Relaxed structures from a DFT study of these cases:
- an O vacancy near the interface of monoclinic HfO2(001) on amorphous SiO2
- an O vacancy with added N near the interface of monoclinic HfO2(001) on amorphous SiO2

They can include metastable forms and reference structures, such as a clean host or a free molecule. Learned potentials proposed many of the starting structures, and made any amorphous part.

A periodic cell (Hf50NO177Si39, charge -1), relaxed in r2SCAN:
267
Lattice="11.4649 0 0 0.1224 11.5557 0 0 0 26.6217" pbc="T T T"
O 10.5 1.832 0.107
O 0.537 4.081 0.056
O 2.881 8.644 0.093
O 7.94 8.834 0.115
O 3.457 11.321 0.088
O 1.171 6.733 0.199
O 6.165 4.168 0.305
O 2.782 2.297 0.51
O 9.648 5.298 0.528
O 0.589 9.313 0.516
O 7.456 0.247 0.63
Hf 5.679 11.405 0.71
O 5.454 7.016 0.764
Hf 3.544 6.782 0.969
Hf 9.997 9.018 0.986
Hf 0.785 2.234 1.231
Hf 7.769 4.49 1.252
Hf 9.127 0.786 1.413
Hf 4.74 3.195 1.396
Hf 0.14 5.585 1.593
Hf 2.415 10.1 1.558
O 3.621 4.896 1.748
Hf 6.828 7.983 1.69
O 1.2 0.316 1.773
O 8.318 2.684 1.806
O 5.867 9.726 1.893
O 10.635 7.354 1.999
O 5.483 1.444 2.363
O 10.139 10.688 2.398
O 0.923 3.773 2.546
O 7.757 6.164 2.467
O 3.301 8.357 2.568
O 10.822 1.747 2.742
O 8.621 8.669 2.726
O 6.305 4.018 2.827
O 1.696 6.277 2.811
O 3.875 10.971 2.771
O 3.56 2.857 3.235
O 10.341 5.121 3.235
O 8.156 0.562 3.294
O 1.261 9.742 3.274
O 5.9 7.582 3.505
Hf 0.223 0.008 3.665
Hf 7.156 2.298 3.704
Hf 2.63 4.621 3.709
Hf 9.503 6.975 3.724
Hf 4.848 9.355 3.76
Hf 3.986 1.056 4.042
Hf 1.787 7.936 4.141
Hf 8.677 10.3 4.112
Hf 10.871 3.355 4.169
Hf 6.33 5.687 4.19
O 1.949 0.791 4.405
O 8.865 3.05 4.498
O 4.333 5.391 4.474
O 6.663 10.036 4.456
O 11.24 7.563 4.557
O 5.881 1.317 5.038
O 10.561 10.558 5.043
O 1.326 3.641 5.1
O 8.237 5.931 5.119
O 3.664 8.252 5.162
O 11.164 1.474 5.337
O 4.384 10.731 5.349
O 6.614 3.782 5.394
O 2.078 6.085 5.412
O 8.962 8.388 5.375
O 3.61 2.044 5.909
O 1.376 8.974 5.92
O 8.291 11.281 5.941
O 10.511 4.376 5.968
O 5.969 6.581 6.061
Hf 1.603 1.736 6.3
Hf 6.289 10.954 6.315
Hf 8.489 4.053 6.368
Hf 3.939 6.355 6.394
Hf 10.862 8.62 6.354
Hf 9.916 0.42 6.725
Hf 5.334 2.744 6.736
Hf 0.786 5.072 6.801
Hf 7.716 7.339 6.809
Hf 3.119 9.654 6.759
O 2.152 11.446 7.038
O 8.96 2.225 7.11
O 4.379 4.529 7.141
O 6.715 9.109 7.091
O 11.334 6.863 7.226
O 10.896 10.274 7.64
O 6.222 1.039 7.662
O 1.668 3.351 7.71
O 8.593 5.641 7.772
O 4.017 7.951 7.77
O 0.115 1.292 7.944
O 4.792 10.514 7.938
O 7.028 3.62 8.016
O 2.461 5.915 8.043
O 9.361 8.189 8.034
O 8.863 0.096 8.536
O 4.291 2.426 8.548
O 2.02 9.299 8.508
O 11.184 4.729 8.621
O 6.682 7.025 8.693
Hf 7.931 1.879 8.929
Hf 1.093 11.113 8.893
Hf 3.341 4.208 8.992
Hf 5.681 8.799 8.957
Hf 10.238 6.522 9.098
Hf 4.72 0.593 9.308
Hf 0.181 2.91 9.375
Hf 9.404 9.829 9.378
Hf 7.133 5.201 9.48
Hf 2.498 7.558 9.474
O 2.716 0.244 9.672
O 7.401 9.549 9.701
O 9.66 2.502 9.804
O 5.104 4.874 9.876
O 0.539 7.113 9.931
O 11.292 10.112 10.198
O 6.611 0.841 10.257
O 2.055 3.173 10.307
O 8.962 5.479 10.418
O 4.444 7.728 10.401
O 0.466 1.007 10.542
O 5.153 10.229 10.518
O 7.378 3.282 10.577
O 2.833 5.608 10.644
O 9.709 7.965 10.73
O 4.33 1.601 11.087
O 2.134 8.845 11.112
O 8.984 10.915 11.139
O 11.28 3.895 11.24
Hf 2.322 1.192 11.541
O 6.701 6.09 11.53
Hf 7.08 10.45 11.612
Hf 9.27 3.488 11.689
Hf 4.709 5.899 11.651
Hf 0.121 8.305 11.726
Hf 6.154 2.193 11.825
Hf 10.615 0.059 11.861
Hf 3.885 9.449 11.912
Hf 1.558 4.59 12.038
Hf 8.437 6.99 12.326
O 7.511 8.715 12.326
O 3.059 11.127 12.355
O 4.978 3.833 12.495
O 1.465 6.905 12.589
N 9.648 1.707 12.73
O 11.01 9.873 12.733
O 7.173 0.646 12.907
O 2.521 2.875 12.857
O 4.021 7.699 13.024
O 0.757 0.642 13.144
O 9.336 4.939 13.083
O 5.472 10.457 13.107
O 7.504 3.069 13.15
O 10.485 7.073 13.16
O 3.277 5.389 13.288
Si 3.982 3.063 13.55
O 4.742 1.556 13.631
Si 2.717 6.884 13.603
Si 8.258 1.702 13.66
O 0.471 4.785 13.656
Si 10.576 5.583 13.922
Si 5.039 0.01 14.248
O 8.079 6.927 14.332
O 1.615 9.796 14.271
Si 0.855 11.271 14.454
O 3.87 3.502 15.059
O 2.308 7.385 15.096
O 3.948 10.953 15.096
O 10.822 11.034 15.081
O 8.195 1.646 15.303
O 6.118 0.224 15.421
O 10.405 5.394 15.532
Si 1.599 8.776 15.543
O 8.946 9.135 15.518
O 1.558 0.401 15.7
Si 8.222 7.676 15.727
O 11.505 8.62 15.929
Si 10.345 9.772 15.984
Si 6.884 1.371 16.242
Si 2.913 11.09 16.308
O 5.983 2.724 16.448
O 6.762 7.862 16.386
Si 4.594 3.568 16.483
O 2.409 9.582 16.711
O 4.772 5.147 16.773
O 9.029 6.93 16.961
Si 10.246 5.875 17.059
O 3.515 2.966 17.518
O 10.216 10.287 17.5
O 3.43 0.301 17.571
O 0.146 6.584 17.574
O 4.571 7.703 17.644
O 7.189 0.78 17.723
Si 6.083 8.31 17.762
Si 4.196 6.143 17.916
O 6.306 9.896 17.872
O 2.616 5.988 18.111
O 10 4.71 18.212
Si 3.077 1.674 18.364
O 1.498 1.68 18.685
Si 7.02 11.074 18.72
Si 1.202 6.371 18.767
Si 10.052 10.567 19.063
O 6.658 7.681 19.163
O 4.962 5.661 19.258
O 10.728 0.362 19.438
O 8.456 10.671 19.38
O 1.348 7.716 19.635
O 3.97 1.727 19.695
Si 10.703 4.386 19.668
O 0.652 5.179 19.714
Si 0.372 1.461 19.831
O 10.747 9.373 19.922
O 5.937 11.368 19.886
O 11.006 2.832 19.954
Si 6.139 6.43 20.044
O 7.378 5.447 20.317
Si 0.732 8.918 20.494
O 1.814 10.137 20.453
Si 4.814 0.785 20.689
O 9.796 4.859 20.928
O 1.165 1.012 21.198
O 5.834 1.717 21.515
O 5.472 6.828 21.48
O 3.667 0.003 21.568
Si 8.327 5.015 21.552
Si 2.184 11.252 21.587
O 5.219 4.199 21.984
O 0.56 8.479 22.05
O 7.748 3.596 22.149
Si 6.245 3.005 22.375
Si 5.035 5.706 22.565
O 8.296 6.196 22.688
O 1.701 10.621 23.024
O 3.545 5.839 23.111
Si 0.743 9.334 23.411
O 6.065 2.481 23.906
O 6.006 5.829 23.855
O 10.764 9.803 23.944
Si 7.396 6.607 23.994
O 10.13 0.695 24.331
O 7.11 8.168 24.261
O 11.242 2.978 24.419
O 1.713 4.676 24.363
O 8.273 10.411 24.504
O 3.538 1.435 24.59
Si 3.221 5.181 24.569
O 1.338 8.412 24.596
O 10.713 5.497 24.757
Si 9.804 10.76 24.806
Si 4.814 2.434 24.91
O 4.147 3.895 24.933
Si 0.336 4.354 25.07
Si 11.097 1.603 25.209
O 8.151 6.024 25.308
Si 7.268 9.414 25.308
O 1.132 1.054 25.659
O 3.451 6.228 25.717
O 5.937 10.2 25.728
Si 9.692 6.215 25.781
Si 2.764 1.091 25.979
O 10.142 7.727 26
Si 1.381 8.219 26.197
O 5.225 1.834 26.377
O 9.977 10.76 26.421

A periodic cell (Hf50NO177Si39, charge +2, net moment 1 μB), relaxed in r2SCAN:
267
Lattice="11.4649 0 0 0.1224 11.5557 0 0 0 26.6217" pbc="T T T"
O 0.544 4.081 0.041
O 10.516 1.841 0.102
O 2.858 8.647 0.095
O 7.944 8.83 0.126
O 3.432 11.313 0.053
O 1.163 6.74 0.204
O 6.185 4.165 0.291
O 2.777 2.276 0.492
O 9.651 5.284 0.519
O 0.558 9.331 0.473
O 7.373 0.324 0.667
O 5.438 7.009 0.758
Hf 5.477 11.386 0.808
Hf 3.524 6.769 0.941
Hf 9.99 8.983 0.981
Hf 0.809 2.236 1.201
Hf 7.792 4.463 1.234
Hf 9.228 0.774 1.433
Hf 4.75 3.204 1.357
Hf 2.367 10.081 1.542
Hf 0.142 5.569 1.57
O 3.618 4.878 1.73
Hf 6.834 7.94 1.672
O 1.186 0.305 1.77
O 8.3 2.622 1.77
O 5.89 9.69 1.894
O 10.643 7.34 2.001
O 5.516 1.419 2.332
O 10.164 10.663 2.415
O 0.925 3.747 2.541
O 7.761 6.133 2.46
O 3.294 8.361 2.564
O 10.797 1.721 2.721
O 8.628 8.645 2.721
O 3.932 10.986 2.658
O 6.32 3.984 2.817
O 1.705 6.254 2.801
O 3.586 2.83 3.211
O 10.34 5.093 3.219
O 8.154 0.524 3.259
O 1.264 9.725 3.273
O 5.908 7.555 3.503
Hf 7.168 2.268 3.69
Hf 2.642 4.596 3.684
Hf 9.509 6.949 3.711
Hf 4.856 9.317 3.731
Hf 0.35 11.541 3.664
Hf 3.992 1.038 4.024
Hf 1.796 7.905 4.128
Hf 8.678 10.27 4.101
Hf 10.878 3.34 4.152
Hf 6.338 5.655 4.173
O 1.969 0.756 4.393
O 6.667 10.013 4.449
O 8.873 3.02 4.487
O 4.341 5.362 4.464
O 11.247 7.532 4.557
O 5.883 1.291 5.025
O 1.334 3.614 5.09
O 8.243 5.905 5.118
O 10.565 10.531 5.051
O 3.671 8.221 5.15
O 11.175 1.447 5.322
O 4.375 10.706 5.307
O 6.625 3.755 5.396
O 2.082 6.058 5.401
O 8.964 8.367 5.361
O 3.619 2.025 5.893
O 1.382 8.957 5.91
O 8.291 11.276 5.921
O 10.516 4.359 5.953
O 5.975 6.553 6.053
Hf 1.617 1.714 6.276
Hf 10.87 8.6 6.329
Hf 6.29 10.938 6.288
Hf 8.498 4.034 6.356
Hf 3.948 6.332 6.368
Hf 9.918 0.395 6.705
Hf 5.337 2.725 6.723
Hf 3.126 9.634 6.732
Hf 0.797 5.043 6.777
Hf 7.715 7.323 6.78
O 2.166 11.43 7.041
O 8.969 2.206 7.111
O 4.382 4.504 7.132
O 6.715 9.093 7.074
O 11.346 6.838 7.227
O 10.901 10.251 7.649
O 6.234 1.022 7.672
O 1.674 3.326 7.702
O 8.593 5.624 7.782
O 4.019 7.934 7.753
O 0.125 1.265 7.936
O 4.794 10.508 7.92
O 7.034 3.599 8.033
O 2.465 5.893 8.033
O 9.37 8.164 7.999
O 8.846 0.064 8.507
O 4.291 2.405 8.54
O 2.028 9.281 8.501
O 11.176 4.685 8.615
O 6.688 7.02 8.682
Hf 7.93 1.84 8.909
Hf 5.674 8.792 8.928
Hf 1.117 11.094 8.881
Hf 3.351 4.191 8.975
Hf 10.253 6.499 9.047
Hf 4.732 0.581 9.304
Hf 0.215 2.863 9.336
Hf 9.424 9.793 9.323
Hf 7.103 5.201 9.446
Hf 2.514 7.531 9.431
O 2.735 0.22 9.694
O 7.409 9.533 9.678
O 9.671 2.446 9.8
O 5.106 4.894 9.845
O 0.547 7.072 9.917
O 11.301 10.089 10.21
O 6.622 0.838 10.305
O 2.056 3.157 10.3
O 8.983 5.402 10.443
O 4.432 7.729 10.371
O 5.153 10.216 10.512
O 0.474 0.969 10.552
O 7.367 3.294 10.625
O 2.837 5.609 10.639
O 9.689 7.925 10.683
O 4.342 1.62 11.077
O 2.121 8.832 11.103
O 9.012 10.91 11.072
O 11.289 3.862 11.23
Hf 2.337 1.213 11.537
Hf 9.304 3.639 11.489
O 6.71 6.108 11.503
Hf 7.117 10.471 11.529
Hf 4.699 5.934 11.627
Hf 0.107 8.18 11.702
Hf 6.126 2.241 11.848
Hf 10.774 11.436 11.838
Hf 3.823 9.477 11.876
Hf 1.581 4.595 12.043
O 7.502 8.763 12.344
O 4.926 3.882 12.412
Hf 8.363 7.045 12.353
O 3.061 11.161 12.412
O 1.458 6.894 12.63
N 9.233 1.515 12.74
O 10.979 9.736 12.731
O 7.731 0.805 12.84
O 2.524 2.896 12.854
O 10.41 6.811 13.026
O 4.015 7.753 12.999
O 5.679 10.812 13.027
O 0.629 0.669 13.147
O 9.405 4.517 13.259
O 3.304 5.423 13.288
O 7.155 3.126 13.435
O 4.749 1.659 13.61
Si 3.974 3.164 13.557
Si 2.735 6.917 13.626
O 0.534 4.719 13.678
Si 8.172 2.046 13.999
Si 10.584 5.412 13.957
Si 5.099 0.165 14.276
O 8.07 6.88 14.318
O 1.624 9.854 14.272
Si 0.866 11.322 14.489
O 3.865 3.547 15.074
O 2.349 7.45 15.102
O 4.09 10.987 15.117
O 10.845 11.05 15.114
O 6.273 0.493 15.328
O 9.017 9.072 15.432
O 1.658 0.485 15.632
O 8.273 1.931 15.594
O 10.443 5.36 15.562
Si 1.642 8.842 15.561
Si 8.232 7.659 15.721
O 0.098 8.666 15.976
Si 10.354 9.766 16.002
Si 2.992 11.169 16.293
Si 6.865 1.549 16.407
O 6.782 7.919 16.365
Si 4.525 3.681 16.533
O 5.928 2.856 16.572
O 4.696 5.265 16.739
O 2.47 9.675 16.693
O 9.015 6.891 16.938
Si 10.247 5.859 17.09
O 3.494 0.425 17.525
O 10.102 10.278 17.495
O 3.442 3.079 17.558
O 0.122 6.605 17.599
O 4.579 7.794 17.635
O 7.1 0.861 17.831
Si 6.102 8.366 17.753
O 6.328 9.956 17.841
Si 4.178 6.245 17.925
O 2.604 6.092 18.136
O 9.991 4.703 18.232
Si 3.071 1.748 18.384
O 1.497 1.668 18.699
Si 1.177 6.402 18.8
Si 6.978 11.101 18.781
Si 10.008 10.591 19.068
O 4.981 5.724 19.227
O 6.676 7.735 19.15
O 10.717 0.376 19.388
O 8.424 10.726 19.42
O 3.981 1.769 19.701
Si 10.702 4.392 19.691
O 0.657 5.176 19.715
O 1.291 7.735 19.685
Si 0.35 1.467 19.833
O 10.702 9.398 19.917
O 5.868 11.334 19.928
O 10.99 2.837 19.964
Si 6.156 6.478 20.033
O 7.393 5.495 20.314
Si 0.675 8.949 20.518
O 1.774 10.151 20.484
Si 4.782 0.805 20.714
O 9.803 4.886 20.948
O 1.111 1.022 21.216
O 5.833 1.716 21.527
O 5.476 6.849 21.473
O 3.62 0.05 21.589
Si 8.328 5.045 21.553
Si 2.144 11.275 21.606
O 5.216 4.206 21.964
O 7.745 3.623 22.142
O 0.463 8.532 22.077
Si 6.248 3.019 22.362
Si 5.033 5.713 22.539
O 8.284 6.221 22.705
O 3.543 5.832 23.096
O 1.671 10.647 23.054
Si 0.723 9.357 23.434
O 5.985 5.825 23.85
O 6.07 2.508 23.906
Si 7.367 6.609 23.999
O 10.785 9.821 24.084
O 7.045 8.168 24.302
O 10.086 0.717 24.351
O 11.234 2.991 24.401
O 1.716 4.676 24.352
Si 3.226 5.178 24.549
O 8.254 10.401 24.501
O 3.542 1.436 24.561
O 1.346 8.392 24.577
O 10.71 5.503 24.749
Si 9.764 10.791 24.831
Si 4.818 2.437 24.896
O 4.137 3.893 24.974
Si 0.338 4.363 25.046
Si 11.091 1.621 25.186
O 8.13 6.036 25.322
Si 7.265 9.409 25.324
O 1.121 1.053 25.637
O 3.438 6.234 25.702
Si 9.679 6.205 25.766
O 5.996 10.275 25.822
Si 2.752 1.094 25.929
O 10.137 7.715 26.012
Si 1.365 8.215 26.17
O 5.203 1.822 26.377
O 9.84 10.823 26.479

A periodic cell (Hf50NO177Si39, charge +3), relaxed in r2SCAN:
267
Lattice="11.4649 0 0 0.1224 11.5557 0 0 0 26.6217" pbc="T T T"
O 0.549 4.083 0.043
O 10.512 1.823 0.096
O 2.881 8.641 0.108
O 7.944 8.816 0.109
O 3.476 11.322 0.083
O 1.166 6.745 0.174
O 6.159 4.132 0.275
O 2.8 2.282 0.523
O 9.65 5.271 0.529
O 0.577 9.316 0.482
O 7.445 0.261 0.633
Hf 5.645 11.384 0.721
O 5.41 6.955 0.8
Hf 3.484 6.773 1.04
Hf 9.992 8.992 0.982
Hf 0.794 2.223 1.21
Hf 7.774 4.472 1.23
Hf 9.162 0.767 1.401
Hf 4.717 3.171 1.401
Hf 0.128 5.558 1.578
Hf 2.412 10.101 1.552
Hf 6.824 7.949 1.664
O 1.199 0.303 1.773
O 8.3 2.656 1.776
O 3.613 4.864 1.752
O 5.869 9.693 1.882
O 10.651 7.34 2
O 5.486 1.42 2.366
O 10.143 10.664 2.402
O 0.921 3.76 2.541
O 7.759 6.137 2.454
O 3.302 8.348 2.575
O 10.814 1.73 2.727
O 8.612 8.643 2.71
O 6.306 3.996 2.811
O 1.726 6.271 2.77
O 3.891 10.954 2.752
O 3.563 2.831 3.242
O 10.344 5.1 3.224
O 8.161 0.543 3.282
O 1.258 9.721 3.265
O 5.912 7.561 3.497
Hf 7.152 2.269 3.691
Hf 2.627 4.596 3.697
Hf 9.502 6.953 3.708
Hf 4.857 9.329 3.749
Hf 0.342 11.543 3.655
Hf 3.988 1.028 4.038
Hf 1.784 7.918 4.132
Hf 8.676 10.279 4.094
Hf 10.87 3.332 4.152
Hf 6.332 5.659 4.171
O 1.952 0.758 4.407
O 6.665 10.023 4.449
O 8.862 3.033 4.485
O 4.332 5.378 4.461
O 11.243 7.535 4.557
O 5.883 1.293 5.045
O 10.562 10.528 5.049
O 1.323 3.612 5.098
O 8.236 5.908 5.117
O 3.662 8.228 5.156
O 11.16 1.45 5.327
O 4.383 10.706 5.343
O 6.612 3.761 5.393
O 2.069 6.057 5.395
O 8.958 8.367 5.356
O 3.611 2.018 5.912
O 1.378 8.958 5.922
O 8.292 11.268 5.929
O 10.507 4.359 5.96
O 5.967 6.558 6.053
Hf 1.607 1.713 6.277
Hf 10.86 8.605 6.327
Hf 6.293 10.942 6.3
Hf 8.491 4.036 6.35
Hf 3.94 6.336 6.363
Hf 9.914 0.399 6.703
Hf 5.333 2.724 6.723
Hf 3.126 9.64 6.741
Hf 0.785 5.043 6.776
Hf 7.71 7.325 6.778
O 8.958 2.207 7.111
O 4.372 4.505 7.127
O 6.707 9.092 7.079
O 2.156 11.428 7.053
O 11.337 6.839 7.227
O 6.23 1.022 7.684
O 1.667 3.331 7.709
O 10.897 10.254 7.655
O 8.587 5.626 7.785
O 4.012 7.934 7.759
O 0.117 1.27 7.939
O 4.79 10.507 7.938
O 7.025 3.603 8.03
O 2.458 5.899 8.031
O 9.363 8.169 7.998
O 8.844 0.069 8.515
O 2.025 9.284 8.523
O 4.291 2.409 8.55
O 11.172 4.69 8.625
O 6.682 7.021 8.686
Hf 7.923 1.845 8.906
Hf 5.668 8.789 8.931
Hf 1.107 11.1 8.882
Hf 3.346 4.189 8.963
Hf 10.248 6.501 9.042
Hf 4.726 0.582 9.308
Hf 0.204 2.865 9.337
Hf 9.419 9.797 9.32
Hf 7.099 5.2 9.441
Hf 2.507 7.523 9.425
O 2.727 0.223 9.699
O 7.405 9.539 9.679
O 9.664 2.457 9.805
O 5.099 4.898 9.844
O 0.537 7.083 9.919
O 11.3 10.079 10.224
O 6.617 0.839 10.313
O 2.053 3.153 10.305
O 4.42 7.729 10.382
O 8.978 5.409 10.453
O 5.151 10.213 10.519
O 0.464 0.97 10.55
O 7.361 3.297 10.618
O 2.825 5.605 10.634
O 9.673 7.935 10.684
O 4.336 1.613 11.09
O 2.117 8.822 11.128
O 9.009 10.91 11.074
O 11.288 3.85 11.247
Hf 2.328 1.21 11.534
Hf 9.293 3.642 11.497
O 6.705 6.105 11.505
Hf 7.112 10.482 11.525
Hf 4.7 5.931 11.625
Hf 11.549 8.207 11.694
Hf 6.126 2.248 11.847
Hf 10.766 11.449 11.841
Hf 3.844 9.473 11.892
Hf 1.601 4.575 12.011
Hf 8.361 7.048 12.332
O 7.486 8.761 12.332
O 4.921 3.878 12.418
O 3.063 11.155 12.412
O 1.459 6.936 12.626
N 9.233 1.511 12.743
O 10.962 9.752 12.745
O 7.726 0.81 12.844
O 2.522 2.888 12.86
O 10.407 6.849 13.024
O 4.027 7.751 13.014
O 5.667 10.793 13.028
O 0.637 0.668 13.141
O 9.432 4.539 13.26
O 3.29 5.428 13.27
O 7.19 3.148 13.408
O 4.766 1.654 13.621
Si 3.976 3.149 13.563
Si 2.743 6.921 13.634
O 0.565 4.806 13.66
Si 8.173 2.049 14
Si 10.59 5.456 13.952
Si 5.106 0.152 14.284
O 8.069 6.894 14.307
O 1.62 9.852 14.264
Si 0.87 11.325 14.489
O 3.862 3.558 15.071
O 2.344 7.447 15.105
O 4.09 10.974 15.115
O 10.849 11.061 15.116
O 6.286 0.47 15.329
O 9.014 9.086 15.425
O 1.668 0.487 15.623
O 8.267 1.933 15.592
O 10.464 5.384 15.553
Si 1.636 8.842 15.559
Si 8.229 7.675 15.717
O 11.554 8.665 15.958
Si 10.354 9.774 15.999
Si 2.995 11.166 16.294
Si 6.865 1.534 16.411
O 6.779 7.936 16.356
Si 4.525 3.674 16.534
O 5.919 2.835 16.56
O 4.718 5.254 16.748
O 2.461 9.675 16.69
O 9.011 6.895 16.923
Si 10.25 5.872 17.085
O 3.505 0.42 17.52
O 10.108 10.275 17.494
O 3.437 3.073 17.553
O 0.117 6.626 17.596
O 4.574 7.788 17.622
Si 6.093 8.368 17.749
O 7.108 0.852 17.834
O 6.315 9.958 17.845
Si 4.177 6.239 17.921
O 2.6 6.075 18.102
O 9.996 4.707 18.214
Si 3.072 1.74 18.38
O 1.498 1.647 18.686
Si 1.186 6.404 18.784
Si 6.98 11.095 18.788
O 6.67 7.734 19.142
Si 10.012 10.581 19.07
O 4.962 5.735 19.241
O 10.712 0.37 19.392
O 8.426 10.706 19.419
O 3.98 1.764 19.697
Si 10.709 4.392 19.673
O 0.658 5.187 19.704
O 1.328 7.744 19.652
Si 0.35 1.463 19.822
O 10.999 2.838 19.938
O 10.718 9.387 19.911
O 5.878 11.338 19.938
Si 6.15 6.485 20.034
O 7.387 5.5 20.308
Si 0.701 8.945 20.497
O 1.782 10.162 20.466
Si 4.779 0.805 20.716
O 9.803 4.877 20.927
O 1.112 1.028 21.208
O 5.814 1.724 21.538
Si 8.33 5.033 21.534
O 5.483 6.86 21.482
O 3.618 0.053 21.592
Si 2.143 11.28 21.596
O 5.201 4.22 21.977
O 7.738 3.615 22.117
O 0.515 8.501 22.051
Si 6.24 3.03 22.356
Si 5.037 5.73 22.55
O 8.303 6.187 22.705
O 1.662 10.65 23.04
O 3.554 5.875 23.131
Si 0.735 9.343 23.404
O 6.079 2.541 23.91
O 5.991 5.83 23.861
Si 7.39 6.589 23.989
O 10.768 9.766 24.016
O 10.142 0.68 24.33
O 1.701 4.701 24.346
O 7.108 8.155 24.265
O 11.259 2.969 24.403
O 8.267 10.413 24.503
O 3.569 1.451 24.599
Si 3.209 5.186 24.554
O 1.37 8.41 24.57
O 10.695 5.48 24.75
Si 9.797 10.758 24.8
Si 4.837 2.466 24.905
O 4.127 3.913 24.977
Si 0.33 4.349 25.048
Si 11.111 1.597 25.191
O 8.123 6.014 25.334
Si 7.277 9.397 25.292
O 1.147 1.062 25.67
O 5.96 10.2 25.747
O 3.377 6.216 25.76
Si 9.673 6.184 25.772
Si 2.778 1.092 25.968
O 10.134 7.695 26.014
Si 1.395 8.235 26.16
O 5.248 1.845 26.381
O 9.928 10.767 26.439
